Relaxed structures from a DFT study of B on C's site at the C core of the basal 30° Shockley partial in SiC (P63mc)

They can include metastable forms and reference structures, such as a clean host or a free molecule. Learned potentials proposed many of the starting structures, and made any amorphous part.

The defect in the dipole's cell (BC447Si448, net moment 1 μB), relaxed in r2SCAN:
896
Lattice="19.1785 -20.1684 -0.681 18.2296 20.1684 0.7312 0 0 12.3107" pbc="T T T"
Si 20.817 -2.199 0.131
C 15.379 -0.333 0.076
Si 11.842 0.258 0.069
C 17.269 -17.957 0.192
Si 20.832 -17.331 0.196
C 20.885 -15.44 0.25
C 20.898 -5.353 0.241
Si 19.106 -4.729 0.228
C 19.052 -2.834 0.156
C 24.432 -2.799 0.184
Si 15.49 -2.224 0.191
Si 26.208 -2.136 0.196
C 15.551 -15.436 0.285
Si 19.111 -14.809 0.26
C 19.14 -12.913 0.291
C 24.5 -12.922 0.314
Si 15.585 -12.291 0.325
Si 20.924 -12.288 0.292
C 15.594 -10.407 0.325
C 20.932 -10.397 0.303
Si 17.37 -9.774 0.302
Si 22.713 -9.76 0.324
C 17.364 -7.881 0.284
C 22.706 -7.859 0.317
Si 15.585 -7.265 0.299
Si 20.919 -7.243 0.283
C 15.565 -5.38 0.271
Si 13.784 -4.764 0.312
Si 24.474 -4.695 0.277
C 13.746 -2.869 0.278
C 13.806 -12.906 0.364
C 10.257 -10.394 0.428
C 26.287 -10.399 0.384
Si 12.037 -9.779 0.376
C 12.035 -7.899 0.357
Si 10.253 -7.294 0.421
Si 26.285 -7.209 0.392
C 10.249 -5.426 0.43
C 26.281 -5.298 0.358
Si 10.256 -2.333 0.369
Si 28.07 -9.765 0.45
C 28.067 -7.853 0.476
Si 8.481 -4.786 0.501
Si 29.896 -4.698 0.543
C 8.488 -2.909 0.545
C 31.674 -5.35 0.596
C 29.94 -2.801 0.603
Si 8.661 0.244 0.631
C 3.224 -2.842 0.667
Si 5.003 -2.218 0.652
Si 31.754 -2.192 0.69
C 5.072 -0.323 0.753
C 31.88 -0.297 0.837
Si 3.323 0.315 0.779
Si 35.421 0.321 0.838
Si 30.142 0.344 0.91
C 3.422 2.206 0.875
Si 7.045 2.793 0.94
C 8.84 2.12 0.993
C 30.201 2.241 1.025
Si 33.739 2.844 0.961
C 7.086 4.691 0.997
Si 5.3 5.343 0.965
Si 7.11 7.865 1.041
Si 28.479 2.97 1.142
Si 10.695 5.301 1.122
Si 32.017 5.372 1.069
C 10.689 7.216 1.124
C 28.489 4.826 1.163
Si 26.709 5.419 1.24
C 26.708 7.296 1.232
Si 12.472 7.855 1.204
Si 28.487 7.902 1.173
C 12.465 9.755 1.215
Si 24.927 10.399 1.228
C 24.93 12.28 1.224
Si 12.473 12.924 1.248
C 24.997 2.252 1.314
Si 12.519 2.785 1.349
C 12.495 4.684 1.255
C 23.181 4.753 1.321
Si 16.076 5.349 1.324
Si 21.403 5.373 1.341
C 16.052 7.246 1.281
C 21.383 7.265 1.308
Si 17.828 7.876 1.303
Si 23.153 7.897 1.284
C 17.818 9.765 1.292
C 23.15 9.776 1.266
Si 14.249 10.391 1.261
Si 19.597 10.4 1.292
C 14.254 12.291 1.281
C 19.605 12.293 1.3
Si 17.829 12.916 1.308
Si 23.161 12.91 1.27
C 17.854 14.805 1.34
C 23.177 14.794 1.302
Si 16.083 15.439 1.339
Si 21.413 15.433 1.338
Si 25.072 0.353 1.436
C 14.338 2.188 1.419
C 19.704 2.216 1.425
Si 17.916 2.836 1.424
Si 23.222 2.865 1.37
C 17.864 4.725 1.355
C 16.134 17.334 1.4
Si 17.924 17.964 1.418
C 23.341 -0.297 1.524
Si 19.804 0.32 1.53
C 18.002 19.86 1.496
C 18.054 -0.322 1.568
Si 14.452 0.295 1.6
C 19.929 -17.958 1.721
Si 18.165 -17.329 1.739
C 16.396 -2.848 1.729
C 21.73 -2.822 1.693
Si 18.15 -2.211 1.683
Si 23.501 -2.181 1.688
C 12.676 -0.357 1.697
C 18.214 -15.44 1.794
Si 16.445 -14.807 1.824
Si 21.79 -14.813 1.798
C 21.817 -12.914 1.828
Si 18.251 -12.291 1.835
C 18.26 -10.403 1.84
Si 20.039 -9.767 1.838
C 14.697 -7.886 1.847
C 20.032 -7.871 1.824
Si 18.249 -7.254 1.816
C 18.227 -5.366 1.779
C 23.582 -5.333 1.819
Si 16.443 -4.742 1.791
Si 21.783 -4.717 1.774
C 27.207 -2.72 1.815
Si 12.831 -2.242 1.812
C 16.471 -12.915 1.855
Si 12.924 -12.278 1.914
Si 23.605 -12.291 1.851
C 12.929 -10.402 1.907
C 23.609 -10.394 1.869
Si 14.704 -9.775 1.867
Si 25.393 -9.757 1.913
C 25.388 -7.845 1.92
Si 12.916 -7.273 1.884
Si 23.598 -7.228 1.86
C 12.899 -5.389 1.868
Si 27.192 -4.653 1.903
Si 9.364 -9.779 1.976
C 9.362 -7.905 1.965
Si 7.59 -7.278 2.025
Si 28.966 -7.222 2.033
C 7.599 -5.403 2.049
Si 11.119 -4.771 1.952
C 11.077 -2.857 1.969
C 28.976 -5.317 2.05
Si 5.84 -4.749 2.108
Si 7.664 -2.258 2.125
Si 29.052 -2.159 2.143
Si 32.583 -4.722 2.159
C 5.876 -2.855 2.168
C 32.633 -2.825 2.228
Si 2.35 -2.207 2.217
C 7.808 -0.365 2.216
Si 34.433 -2.201 2.267
C 2.419 -0.312 2.296
Si 0.666 0.319 2.317
Si 6.018 0.29 2.287
Si 27.634 0.549 2.347
C 34.521 -0.306 2.366
Si 32.762 0.329 2.402
C 6.121 2.179 2.447
Si 4.341 2.823 2.431
C 29.273 -0.293 2.454
C 32.844 2.218 2.496
C 4.392 4.716 2.488
Si 9.777 2.729 2.618
Si 31.092 2.86 2.566
C 9.789 4.649 2.625
C 31.124 4.748 2.614
Si 7.998 5.313 2.559
C 8.007 7.225 2.584
C 27.619 2.368 2.705
Si 29.369 5.416 2.694
C 29.376 7.293 2.704
Si 9.791 7.853 2.652
C 9.787 9.758 2.679
Si 11.569 10.394 2.744
Si 25.851 2.917 2.824
C 25.826 4.79 2.797
Si 13.394 5.33 2.795
Si 24.053 5.396 2.844
C 13.375 7.232 2.758
C 18.72 7.255 2.848
C 24.042 7.281 2.821
Si 15.154 7.866 2.808
Si 20.493 7.885 2.845
Si 25.817 7.902 2.777
C 15.144 9.759 2.805
C 20.486 9.771 2.829
C 25.815 9.775 2.759
Si 16.926 10.395 2.828
Si 22.263 10.403 2.81
C 11.57 12.302 2.771
C 16.933 12.292 2.842
C 22.269 12.292 2.812
Si 15.154 12.916 2.83
Si 20.497 12.916 2.84
C 11.604 2.134 2.891
C 22.355 2.23 2.929
Si 15.238 2.824 2.945
C 15.19 4.713 2.864
C 20.526 4.736 2.892
Si 18.745 5.361 2.887
C 15.179 14.808 2.862
C 20.519 14.803 2.871
Si 18.751 15.437 2.888
C 18.797 17.331 2.946
C 26.053 -0.247 2.989
Si 22.445 0.335 3.044
C 17.037 2.206 2.972
Si 20.576 2.848 2.95
C 15.409 -0.336 3.127
C 20.698 -0.311 3.089
Si 17.151 0.31 3.085
C 19.051 -2.834 3.236
Si 20.815 -2.199 3.211
C 17.269 -17.957 3.269
Si 20.834 -17.332 3.272
C 20.886 -15.441 3.327
Si 19.112 -14.809 3.337
C 15.567 -5.38 3.346
C 20.897 -5.353 3.32
Si 19.106 -4.729 3.307
C 13.75 -2.873 3.334
C 24.448 -2.786 3.26
Si 15.496 -2.225 3.256
Si 26.236 -2.117 3.28
Si 11.793 0.25 3.288
C 15.552 -15.436 3.362
C 13.806 -12.906 3.442
C 19.14 -12.914 3.368
C 24.498 -12.921 3.391
Si 15.585 -12.29 3.401
Si 20.924 -12.289 3.369
C 15.593 -10.406 3.4
C 20.932 -10.397 3.38
Si 17.37 -9.774 3.379
Si 22.713 -9.762 3.401
C 12.034 -7.898 3.434
C 17.364 -7.881 3.36
C 22.706 -7.861 3.395
Si 15.585 -7.265 3.376
Si 20.919 -7.244 3.361
C 26.283 -5.298 3.434
Si 13.787 -4.764 3.384
Si 24.48 -4.688 3.354
C 10.257 -10.394 3.506
C 26.287 -10.4 3.461
Si 12.037 -9.779 3.452
Si 28.07 -9.765 3.527
Si 10.253 -7.293 3.488
Si 26.285 -7.209 3.468
C 10.249 -5.425 3.497
C 28.067 -7.853 3.553
Si 8.479 -4.793 3.588
Si 29.894 -4.699 3.625
Si 10.233 -2.324 3.602
C 31.673 -5.35 3.675
C 8.476 -2.919 3.652
C 3.221 -2.843 3.74
C 29.936 -2.803 3.693
Si 5.001 -2.22 3.724
Si 31.749 -2.187 3.774
C 5.078 -0.324 3.8
Si 3.326 0.313 3.838
Si 8.591 0.261 3.849
C 31.86 -0.294 3.933
Si 35.423 0.321 3.916
C 3.425 2.204 3.95
Si 30.102 0.351 4.005
Si 7.034 2.805 4.024
Si 33.739 2.845 4.038
Si 5.298 5.346 4.043
C 8.811 2.14 4.087
C 30.204 2.239 4.109
C 7.08 4.698 4.076
Si 32.018 5.373 4.147
Si 7.11 7.864 4.118
C 10.218 -0.51 4.158
Si 28.473 2.926 4.228
C 28.485 4.801 4.244
Si 10.698 5.3 4.194
C 10.69 7.215 4.199
C 12.502 4.689 4.325
Si 26.711 5.414 4.318
C 26.709 7.293 4.309
Si 12.472 7.855 4.281
Si 28.487 7.903 4.251
C 12.465 9.755 4.292
C 23.149 9.777 4.343
Si 14.249 10.391 4.338
Si 24.927 10.399 4.306
C 24.93 12.281 4.302
Si 12.473 12.924 4.325
Si 23.16 12.91 4.347
C 24.997 2.261 4.389
Si 12.536 2.797 4.417
Si 23.223 2.866 4.445
C 17.863 4.725 4.434
C 23.181 4.754 4.398
Si 16.075 5.349 4.402
Si 21.403 5.373 4.418
C 16.052 7.245 4.359
C 21.383 7.265 4.386
Si 17.828 7.876 4.381
Si 23.153 7.897 4.361
C 17.818 9.766 4.369
Si 19.597 10.4 4.37
C 14.254 12.292 4.359
C 19.605 12.293 4.378
Si 17.829 12.916 4.386
C 17.855 14.805 4.418
C 23.176 14.793 4.376
Si 16.083 15.438 4.417
Si 21.412 15.433 4.414
Si 25.111 0.37 4.496
C 14.357 2.19 4.489
C 19.703 2.215 4.505
Si 17.915 2.836 4.502
C 16.134 17.334 4.478
Si 17.924 17.964 4.496
C 23.361 -0.288 4.585
Si 19.798 0.32 4.612
C 18.003 19.859 4.575
C 12.851 -0.371 4.741
C 18.045 -0.321 4.651
Si 14.54 0.296 4.654
C 19.932 -17.959 4.798
Si 18.166 -17.33 4.817
C 16.389 -2.845 4.808
C 21.734 -2.819 4.768
Si 18.146 -2.21 4.762
Si 23.506 -2.173 4.76
C 18.214 -15.44 4.871
Si 16.445 -14.807 4.902
Si 21.788 -14.81 4.876
C 16.47 -12.914 4.932
C 21.816 -12.912 4.906
Si 18.251 -12.29 4.912
Si 23.605 -12.291 4.929
C 18.26 -10.402 4.917
C 23.609 -10.394 4.947
Si 14.708 -9.78 4.944
Si 20.038 -9.768 4.916
C 14.708 -7.897 4.924
C 20.031 -7.872 4.902
Si 18.248 -7.254 4.894
Si 23.598 -7.228 4.936
C 12.931 -5.424 4.944
C 18.225 -5.365 4.857
C 23.583 -5.333 4.893
Si 16.44 -4.741 4.869
Si 21.785 -4.716 4.851
C 27.198 -2.73 4.896
Si 12.877 -2.267 4.879
Si 12.924 -12.278 4.991
C 12.929 -10.4 4.984
Si 25.393 -9.757 4.991
C 9.365 -7.897 5.042
C 25.388 -7.845 4.997
Si 12.932 -7.292 4.961
Si 11.156 -4.844 5.02
Si 27.189 -4.657 4.981
C 11.172 -3.013 5.024
Si 9.365 -9.775 5.054
Si 7.589 -7.279 5.104
Si 28.965 -7.224 5.111
C 7.592 -5.406 5.13
C 28.974 -5.32 5.129
Si 5.831 -4.755 5.187
Si 32.584 -4.723 5.236
C 5.847 -2.868 5.247
Si 7.606 -2.251 5.205
Si 29.023 -2.148 5.222
C 32.638 -2.828 5.303
Si 2.356 -2.208 5.296
Si 34.435 -2.201 5.343
C 7.616 -0.356 5.305
C 2.436 -0.312 5.373
C 34.527 -0.306 5.441
Si 0.674 0.318 5.395
Si 5.929 0.305 5.374
C 29.161 -0.263 5.515
Si 32.774 0.33 5.471
C 6.1 2.191 5.527
Si 4.331 2.834 5.511
C 32.848 2.22 5.573
Si 31.096 2.862 5.64
C 4.386 4.723 5.566
Si 8.001 5.314 5.636
Si 9.797 2.744 5.684
C 9.796 4.657 5.701
C 31.126 4.75 5.691
C 8.007 7.226 5.662
Si 9.792 7.853 5.729
C 27.59 2.372 5.778
Si 29.371 5.419 5.763
C 13.374 7.231 5.836
C 29.377 7.294 5.778
C 9.787 9.758 5.756
C 25.816 9.777 5.837
Si 11.57 10.394 5.822
C 11.57 12.301 5.849
C 10.248 -0.518 5.906
C 11.638 2.155 5.947
Si 25.836 2.928 5.899
C 15.189 4.713 5.944
C 25.82 4.797 5.877
Si 13.393 5.329 5.874
Si 24.05 5.4 5.922
C 18.721 7.255 5.926
C 24.041 7.284 5.898
Si 15.154 7.866 5.886
Si 20.494 7.885 5.923
Si 25.817 7.903 5.854
C 15.144 9.759 5.883
C 20.487 9.771 5.907
Si 16.926 10.395 5.906
Si 22.263 10.404 5.888
C 16.933 12.291 5.92
C 22.27 12.293 5.89
Si 15.154 12.916 5.908
Si 20.498 12.916 5.918
C 15.18 14.807 5.94
C 20.52 14.804 5.95
C 25.946 -0.285 6.045
C 22.359 2.23 6.006
Si 15.236 2.824 6.024
Si 20.577 2.847 6.028
C 20.527 4.736 5.969
Si 18.745 5.361 5.965
Si 18.752 15.437 5.967
C 18.8 17.332 6.025
Si 22.456 0.336 6.113
Si 27.589 0.553 6.14
C 17.035 2.206 6.054
C 15.403 -0.333 6.232
C 20.706 -0.311 6.164
Si 11.873 0.266 6.183
Si 17.15 0.311 6.18
C 17.269 -17.957 6.347
C 19.053 -2.834 6.313
C 24.432 -2.799 6.339
Si 15.498 -2.223 6.344
Si 20.818 -2.199 6.287
Si 20.832 -17.331 6.351
C 15.551 -15.436 6.441
C 20.885 -15.44 6.404
Si 19.112 -14.809 6.415
C 19.14 -12.913 6.446
Si 20.924 -12.288 6.446
C 17.364 -7.881 6.439
Si 20.919 -7.243 6.438
C 15.567 -5.379 6.426
C 20.898 -5.353 6.397
Si 19.107 -4.729 6.384
Si 24.473 -4.695 6.433
C 13.752 -2.869 6.426
Si 26.208 -2.137 6.351
C 13.806 -12.906 6.519
C 24.5 -12.922 6.469
Si 15.585 -12.291 6.48
C 15.594 -10.407 6.48
C 20.932 -10.397 6.457
C 26.287 -10.399 6.539
Si 12.037 -9.779 6.531
Si 17.37 -9.774 6.457
Si 22.713 -9.76 6.478
C 12.035 -7.898 6.512
C 22.706 -7.859 6.472
Si 15.585 -7.265 6.453
Si 26.285 -7.209 6.547
C 26.281 -5.298 6.513
Si 13.787 -4.763 6.465
Si 10.257 -2.325 6.496
C 10.257 -10.394 6.583
Si 28.07 -9.765 6.605
C 28.067 -7.853 6.632
Si 10.254 -7.293 6.573
C 10.251 -5.423 6.576
Si 8.483 -4.785 6.655
Si 29.896 -4.698 6.698
C 8.493 -2.904 6.697
C 31.674 -5.35 6.752
C 3.223 -2.843 6.824
C 29.94 -2.801 6.758
Si 5.003 -2.219 6.811
Si 31.754 -2.192 6.845
Si 8.668 0.252 6.754
C 5.072 -0.324 6.908
Si 3.323 0.314 6.935
C 31.88 -0.297 6.992
Si 35.42 0.321 6.993
C 3.422 2.205 7.029
Si 30.142 0.344 7.065
C 8.847 2.122 7.144
Si 7.047 2.793 7.094
Si 33.738 2.844 7.116
Si 5.3 5.342 7.12
C 30.201 2.241 7.18
C 7.088 4.691 7.151
Si 32.017 5.372 7.225
Si 7.11 7.865 7.195
Si 28.479 2.97 7.297
C 28.489 4.826 7.318
Si 10.696 5.305 7.274
C 10.689 7.218 7.277
Si 28.488 7.902 7.328
C 12.497 4.69 7.407
Si 26.709 5.419 7.396
C 16.052 7.246 7.437
C 26.708 7.296 7.387
Si 12.472 7.856 7.359
Si 23.153 7.897 7.439
C 12.465 9.756 7.37
C 17.818 9.766 7.447
C 23.15 9.776 7.422
Si 14.249 10.391 7.416
Si 19.597 10.4 7.448
Si 24.927 10.399 7.384
C 14.254 12.292 7.437
C 24.93 12.28 7.381
Si 12.473 12.924 7.403
Si 23.161 12.91 7.427
C 24.997 2.252 7.47
Si 12.525 2.796 7.493
Si 23.222 2.865 7.526
C 17.864 4.726 7.512
C 23.181 4.753 7.477
Si 16.076 5.35 7.48
Si 21.403 5.373 7.497
C 21.383 7.265 7.464
Si 17.828 7.876 7.458
C 19.605 12.293 7.456
Si 17.829 12.916 7.464
C 17.854 14.805 7.496
C 23.177 14.794 7.46
Si 16.083 15.439 7.494
Si 21.413 15.433 7.495
Si 25.072 0.353 7.591
C 14.34 2.189 7.571
C 19.704 2.216 7.582
Si 17.916 2.837 7.58
C 16.133 17.334 7.556
Si 17.924 17.964 7.574
C 18.056 -0.322 7.728
C 23.341 -0.297 7.681
Si 14.467 0.298 7.738
Si 19.805 0.32 7.689
C 18.002 19.86 7.652
C 21.73 -2.822 7.849
Si 18.151 -2.211 7.84
Si 23.501 -2.181 7.843
C 12.685 -0.36 7.817
C 19.929 -17.958 7.876
Si 18.165 -17.329 7.894
C 18.214 -15.439 7.949
C 18.227 -5.366 7.935
Si 16.443 -4.742 7.947
Si 21.783 -4.717 7.93
C 16.395 -2.848 7.886
Si 16.445 -14.807 7.979
Si 21.789 -14.812 7.952
C 16.471 -12.915 8.01
C 21.817 -12.913 7.983
Si 18.251 -12.29 7.99
Si 23.603 -12.288 8.005
C 18.26 -10.402 7.995
C 23.609 -10.392 8.023
Si 14.704 -9.776 8.022
Si 20.039 -9.767 7.993
C 14.699 -7.887 8.002
C 20.032 -7.871 7.979
Si 12.918 -7.275 8.038
Si 18.249 -7.254 7.971
Si 23.598 -7.228 8.016
C 12.903 -5.392 8.021
C 23.582 -5.333 7.974
C 27.207 -2.72 7.971
Si 12.839 -2.249 7.955
Si 12.924 -12.278 8.069
C 12.929 -10.402 8.062
Si 9.365 -9.778 8.131
Si 25.393 -9.756 8.068
C 9.364 -7.903 8.119
C 25.388 -7.845 8.075
Si 11.124 -4.778 8.094
Si 27.191 -4.653 8.058
C 11.09 -2.866 8.091
Si 7.592 -7.277 8.18
Si 28.966 -7.222 8.188
C 7.603 -5.4 8.204
C 28.976 -5.316 8.206
Si 5.844 -4.746 8.264
Si 32.582 -4.722 8.315
C 5.886 -2.851 8.324
Si 7.677 -2.247 8.282
Si 29.052 -2.159 8.299
C 32.633 -2.825 8.383
Si 2.35 -2.207 8.374
Si 34.432 -2.201 8.422
C 7.822 -0.353 8.355
Si 6.022 0.295 8.437
C 2.419 -0.312 8.451
C 34.521 -0.306 8.521
Si 0.666 0.32 8.473
Si 27.635 0.549 8.502
C 29.273 -0.293 8.61
Si 32.762 0.329 8.557
C 6.12 2.185 8.601
Si 4.339 2.825 8.585
C 4.39 4.719 8.643
C 32.844 2.219 8.651
Si 31.092 2.86 8.721
Si 7.996 5.32 8.714
C 8.006 7.23 8.739
Si 9.772 2.747 8.769
C 9.79 4.659 8.777
C 31.124 4.748 8.77
Si 29.369 5.416 8.849
Si 9.791 7.854 8.807
C 9.787 9.759 8.834
C 27.619 2.368 8.86
C 13.374 7.232 8.914
C 29.376 7.293 8.859
Si 25.817 7.902 8.933
C 25.815 9.776 8.915
Si 11.57 10.395 8.9
C 11.57 12.302 8.927
C 11.609 2.15 9.032
Si 25.851 2.917 8.979
C 15.188 4.713 9.02
C 20.526 4.736 9.047
C 25.826 4.79 8.953
Si 13.392 5.33 8.952
Si 18.744 5.361 9.043
Si 24.053 5.397 8.999
C 18.72 7.255 9.004
C 24.042 7.281 8.976
Si 15.154 7.867 8.964
Si 20.493 7.885 9.001
C 15.144 9.759 8.961
C 20.486 9.771 8.985
Si 16.926 10.395 8.984
Si 22.263 10.403 8.965
C 16.933 12.292 8.998
C 22.269 12.292 8.968
Si 15.154 12.916 8.986
Si 20.497 12.916 8.996
C 15.179 14.808 9.018
C 20.519 14.803 9.027
Si 18.751 15.437 9.044
C 26.053 -0.247 9.145
C 17.033 2.205 9.128
C 22.355 2.23 9.084
Si 15.235 2.824 9.101
Si 20.575 2.848 9.106
C 18.797 17.331 9.102
C 20.698 -0.311 9.246
Si 17.145 0.309 9.242
Si 22.445 0.335 9.2
C 15.393 -0.336 9.283
C 17.269 -17.957 9.424
Si 20.834 -17.331 9.427
C 19.05 -2.834 9.393
C 24.448 -2.786 9.416
Si 15.491 -2.227 9.413
Si 20.815 -2.199 9.367
Si 26.236 -2.117 9.435
Si 11.822 0.277 9.362
C 15.552 -15.435 9.518
C 20.886 -15.44 9.482
Si 19.112 -14.809 9.492
C 19.14 -12.913 9.524
C 24.495 -12.914 9.547
Si 20.924 -12.288 9.524
C 20.932 -10.397 9.535
Si 17.37 -9.774 9.534
C 17.364 -7.881 9.515
Si 15.585 -7.266 9.531
Si 20.919 -7.244 9.517
C 15.566 -5.38 9.501
C 20.897 -5.353 9.476
Si 13.786 -4.768 9.54
Si 19.105 -4.73 9.463
Si 24.48 -4.688 9.51
C 13.744 -2.873 9.489
C 13.806 -12.906 9.597
Si 15.585 -12.291 9.556
C 15.594 -10.407 9.555
C 26.287 -10.399 9.617
Si 12.038 -9.78 9.607
Si 22.713 -9.761 9.556
C 12.036 -7.899 9.589
C 22.706 -7.86 9.55
Si 10.255 -7.293 9.642
Si 26.285 -7.209 9.623
C 10.255 -5.424 9.65
C 26.283 -5.298 9.589
C 10.257 -10.393 9.661
Si 28.07 -9.765 9.683
C 28.067 -7.853 9.709
Si 8.485 -4.791 9.744
Si 10.285 -2.358 9.742
C 31.673 -5.35 9.83
Si 29.894 -4.699 9.781
C 8.491 -2.912 9.804
C 29.936 -2.803 9.848
C 3.225 -2.842 9.895
Si 5.006 -2.217 9.879
Si 31.749 -2.187 9.93
C 5.082 -0.321 9.951
Si 3.328 0.315 9.992
Si 8.57 0.341 9.997
C 31.86 -0.294 10.088
Si 35.423 0.321 10.071
C 3.425 2.206 10.104
Si 30.102 0.352 10.16
C 8.789 2.2 10.239
Si 7.019 2.832 10.178
Si 33.739 2.845 10.194
C 7.07 4.717 10.231
Si 5.291 5.356 10.198
C 30.204 2.239 10.264
Si 32.018 5.372 10.302
Si 7.108 7.866 10.273
Si 28.474 2.926 10.384
C 28.485 4.801 10.4
Si 10.696 5.303 10.352
C 10.689 7.216 10.355
Si 12.472 7.855 10.437
Si 28.487 7.904 10.406
C 12.465 9.755 10.448
B 10.226 -0.512 10.482
C 24.997 2.261 10.544
C 12.498 4.688 10.482
Si 26.711 5.414 10.474
C 16.051 7.245 10.515
C 21.383 7.265 10.541
C 26.709 7.293 10.465
Si 17.827 7.876 10.536
Si 23.154 7.897 10.517
C 17.818 9.765 10.525
C 23.15 9.777 10.499
Si 14.249 10.391 10.494
Si 19.597 10.4 10.525
Si 24.927 10.4 10.461
C 14.254 12.292 10.514
C 19.605 12.293 10.534
C 24.931 12.282 10.457
Si 12.473 12.924 10.481
Si 17.829 12.916 10.542
Si 23.161 12.911 10.502
C 23.179 14.795 10.531
C 14.348 2.189 10.645
Si 12.529 2.795 10.58
Si 23.223 2.866 10.601
C 17.862 4.724 10.59
C 23.181 4.754 10.554
Si 16.074 5.348 10.559
Si 21.404 5.373 10.574
C 17.854 14.805 10.574
Si 16.083 15.438 10.572
Si 21.414 15.434 10.569
C 16.134 17.334 10.633
C 23.362 -0.289 10.741
Si 25.112 0.37 10.652
C 19.701 2.215 10.66
Si 17.912 2.835 10.658
Si 17.924 17.964 10.651
C 18.003 19.859 10.731
C 18.038 -0.321 10.807
Si 14.514 0.298 10.806
Si 19.795 0.32 10.767
C 21.734 -2.819 10.924
Si 18.143 -2.211 10.918
Si 23.506 -2.173 10.916
C 12.801 -0.378 10.898
C 19.932 -17.959 10.953
Si 18.166 -17.33 10.972
C 18.214 -15.44 11.027
Si 21.786 -14.808 11.032
Si 18.247 -7.254 11.049
C 18.224 -5.365 11.013
C 23.583 -5.333 11.048
Si 16.438 -4.741 11.026
Si 21.785 -4.716 11.006
C 16.384 -2.845 10.965
Si 12.867 -2.281 11.041
Si 16.445 -14.807 11.057
C 16.47 -12.914 11.088
C 21.815 -12.911 11.062
Si 12.924 -12.278 11.146
Si 18.251 -12.29 11.068
Si 23.603 -12.288 11.085
C 12.93 -10.401 11.14
C 18.26 -10.402 11.073
C 23.609 -10.392 11.103
Si 14.709 -9.782 11.1
Si 20.038 -9.767 11.071
Si 25.393 -9.756 11.146
C 14.71 -7.9 11.08
C 20.03 -7.871 11.057
Si 12.934 -7.296 11.117
Si 23.598 -7.228 11.092
C 12.935 -5.432 11.1
Si 27.189 -4.657 11.137
C 27.198 -2.73 11.052
Si 9.366 -9.774 11.209
C 9.366 -7.895 11.197
C 25.388 -7.844 11.152
Si 11.161 -4.859 11.185
C 11.178 -3.041 11.204
Si 7.591 -7.278 11.258
Si 28.965 -7.224 11.267
C 7.595 -5.405 11.283
C 28.974 -5.32 11.284
Si 5.835 -4.751 11.341
Si 32.584 -4.723 11.392
C 5.856 -2.863 11.401
Si 7.62 -2.237 11.357
Si 29.023 -2.148 11.378
C 32.638 -2.828 11.458
Si 2.357 -2.207 11.45
Si 34.435 -2.201 11.498
C 2.437 -0.311 11.527
C 7.616 -0.339 11.467
Si 0.674 0.318 11.55
Si 5.926 0.313 11.527
C 34.527 -0.306 11.596
Si 32.774 0.33 11.626
C 29.161 -0.263 11.671
C 6.095 2.2 11.681
C 32.848 2.22 11.728
Si 4.328 2.838 11.667
C 4.384 4.727 11.721
Si 9.787 2.751 11.845
Si 31.096 2.862 11.795
C 31.126 4.75 11.846
Si 7.997 5.319 11.792
C 8.006 7.229 11.818
C 27.59 2.372 11.933
C 9.792 4.662 11.859
Si 29.371 5.419 11.918
C 29.377 7.294 11.933
Si 9.791 7.853 11.886
C 9.787 9.759 11.912
C 25.821 4.797 12.032
Si 13.39 5.326 12.033
C 13.373 7.229 11.992
Si 15.153 7.865 12.042
Si 25.817 7.903 12.009
C 15.144 9.759 12.039
C 25.816 9.778 11.992
Si 11.57 10.394 11.978
Si 22.263 10.404 12.043
C 11.57 12.302 12.005
C 22.27 12.293 12.045
C 11.626 2.151 12.108
Si 25.836 2.928 12.054
C 15.186 4.711 12.1
C 20.527 4.736 12.124
Si 18.745 5.361 12.12
Si 24.05 5.4 12.077
C 18.721 7.255 12.081
C 24.041 7.284 12.053
Si 20.494 7.885 12.078
C 20.487 9.771 12.062
Si 16.926 10.394 12.061
C 16.933 12.291 12.075
Si 15.154 12.915 12.063
Si 20.498 12.917 12.073
C 15.18 14.807 12.095
C 20.521 14.804 12.104
Si 18.753 15.437 12.122
C 10.223 -0.536 12.191
C 25.947 -0.285 12.201
C 17.031 2.205 12.209
C 22.358 2.23 12.161
Si 15.231 2.821 12.183
Si 20.577 2.847 12.183
C 18.8 17.332 12.18
C 20.706 -0.311 12.318
Si 17.137 0.31 12.333
Si 22.456 0.336 12.267
Si 27.589 0.553 12.296
